Relaxed surfaces of HgMnTeO6 (P312)

Miller indices refer to the conventional cell with roughly a = 5.1 Å, c = 5.1 Å. A slab's termination, or an adsorbate's site, needn't be the most stable one. Unless it was free, the lattice is the bulk crystal's, which may come from another functional.

A (0001) slab with H2O added as an adsorbate (H2Hg4Mn4O25Te4, net moment 12 μB), relaxed in r2SCAN+U with the first 11 atoms held:
39
Lattice="5.0832 0 0 0 8.8043 0 0 0 24.2004" pbc="T T F"
Hg 5.059 0.005 6.635
O 2.05 0.006 7.175
O 4.067 1.805 7.233
O 4.041 7.019 7.176
O 1.517 2.75 7.323
O 4.447 4.355 7.337
O 1.574 6.095 7.27
Te 0.01 5.823 8.324
Mn 2.52 7.299 8.308
Te 2.511 1.523 8.372
Mn 5.081 2.974 8.37
O 0.924 7.228 9.331
O 3.24 8.802 9.299
O 0.881 1.558 9.391
O 3.474 6.08 9.377
O 3.484 2.769 9.458
O 0.647 4.391 9.464
Hg 2.579 4.432 10.842
Hg 5.014 8.782 10.856
O 4.098 7.151 12.218
O 1.854 8.753 12.208
O 4.099 1.688 12.327
O 1.587 2.774 12.326
O 1.592 5.996 12.255
O 4.415 4.36 12.351
Te 2.473 1.362 13.326
Te 5.064 5.905 13.321
Mn 2.521 7.301 13.329
Mn 0.029 2.905 13.35
O 0.924 1.667 14.403
O 0.605 4.384 14.429
O 3.471 6.067 14.361
O 0.989 7.115 14.382
O 3.152 8.751 14.357
O 3.521 2.687 14.543
H 3.827 2.185 15.318
Hg 1.981 4.608 15.926
O 3.275 4.646 17.416
H 3.551 5.568 17.489

A (0001) slab with H2O added as an adsorbate (H2Hg4Mn4O25Te4, net moment 12 μB), relaxed in r2SCAN+U with the first 11 atoms held:
39
Lattice="5.0832 0 0 0 8.8043 0 0 0 24.2004" pbc="T T F"
Hg 5.059 0.005 6.635
O 2.05 0.006 7.175
O 4.067 1.805 7.233
O 4.041 7.019 7.176
O 1.517 2.75 7.323
O 4.447 4.355 7.337
O 1.574 6.095 7.27
Te 0.01 5.823 8.324
Mn 2.52 7.299 8.308
Te 2.511 1.523 8.372
Mn 5.081 2.974 8.37
O 0.918 7.231 9.329
O 3.237 8.803 9.304
O 0.884 1.566 9.396
O 3.475 6.081 9.381
O 3.487 2.763 9.455
O 0.649 4.389 9.464
Hg 2.562 4.405 10.834
Hg 5.032 0.023 10.866
O 1.611 6.035 12.247
O 4.124 7.199 12.243
O 1.575 2.785 12.339
O 4.395 4.384 12.308
O 1.857 8.791 12.267
O 4.108 1.662 12.36
Te 0.003 5.895 13.285
Mn 2.539 7.361 13.322
Te 2.489 1.421 13.396
Mn 0.005 2.923 13.374
O 0.541 4.409 14.426
O 3.514 6.121 14.369
O 0.999 7.106 14.405
O 3.133 8.752 14.4
O 0.936 1.724 14.457
O 3.528 2.689 14.516
Hg 2.606 4.277 15.465
H 1.412 6.498 15.796
O 1.812 6.006 16.603
H 2.578 6.553 16.827

A (0001) slab with NH3 added as an adsorbate (H3Hg4Mn4NO24Te4, net moment 12 μB), relaxed in r2SCAN+U with the first 11 atoms held:
40
Lattice="5.0832 0 0 0 8.8043 0 0 0 24.2004" pbc="T T F"
Hg 5.059 0.005 6.635
O 2.05 0.006 7.175
O 4.067 1.805 7.233
O 4.041 7.019 7.176
O 1.517 2.75 7.323
O 4.447 4.355 7.337
O 1.574 6.095 7.27
Te 0.01 5.823 8.324
Mn 2.52 7.299 8.308
Te 2.511 1.523 8.372
Mn 5.081 2.974 8.37
O 0.92 7.231 9.334
O 3.236 8.801 9.304
O 0.881 1.562 9.389
O 3.473 6.076 9.379
O 3.49 2.761 9.455
O 0.654 4.39 9.462
Hg 2.521 4.395 10.841
Hg 5.029 0.026 10.866
O 4.363 4.362 12.243
O 4.053 1.632 12.35
O 1.511 2.738 12.303
O 1.565 6.057 12.277
O 4.111 7.207 12.281
O 1.809 8.76 12.304
Te 5.039 5.832 13.276
Mn 2.547 7.352 13.349
Te 2.443 1.419 13.397
Mn 5.038 2.901 13.35
O 0.876 1.702 14.443
O 0.532 4.371 14.369
O 3.481 6.074 14.352
O 3.112 8.756 14.41
O 3.456 2.727 14.475
O 0.97 7.075 14.483
H 1.227 6.613 15.388
Hg 2.621 4.169 15.693
N 1.782 5.764 16.675
H 2.513 6.289 17.148
H 1.134 5.455 17.39

A (0001) slab with NH3 added as an adsorbate (H3Hg4Mn4NO24Te4, net moment 12 μB), relaxed in r2SCAN+U with the first 11 atoms held:
40
Lattice="5.0832 0 0 0 8.8043 0 0 0 24.2004" pbc="T T F"
Hg 5.059 0.005 6.635
O 2.05 0.006 7.175
O 4.067 1.805 7.233
O 4.041 7.019 7.176
O 1.517 2.75 7.323
O 4.447 4.355 7.337
O 1.574 6.095 7.27
Te 0.01 5.823 8.324
Mn 2.52 7.299 8.308
Te 2.511 1.523 8.372
Mn 5.081 2.974 8.37
O 0.919 7.231 9.329
O 3.237 8.803 9.304
O 0.884 1.566 9.397
O 3.476 6.082 9.381
O 3.486 2.764 9.456
O 0.65 4.388 9.464
Hg 2.564 4.408 10.835
Hg 5.031 0.018 10.866
O 1.613 6.034 12.24
O 4.122 7.193 12.238
O 1.577 2.776 12.339
O 4.404 4.379 12.303
O 1.861 8.788 12.266
O 4.113 1.658 12.37
Te 0.004 5.893 13.283
Mn 2.537 7.352 13.321
Te 2.492 1.414 13.395
Mn 0.014 2.928 13.375
O 0.558 4.409 14.422
O 3.511 6.107 14.365
O 0.993 7.113 14.392
O 3.13 8.749 14.408
O 0.946 1.728 14.468
O 3.528 2.692 14.517
Hg 2.654 4.224 15.534
H 1.457 6.439 15.867
N 1.924 5.904 16.65
H 2.689 6.48 16.983
H 1.275 5.72 17.403
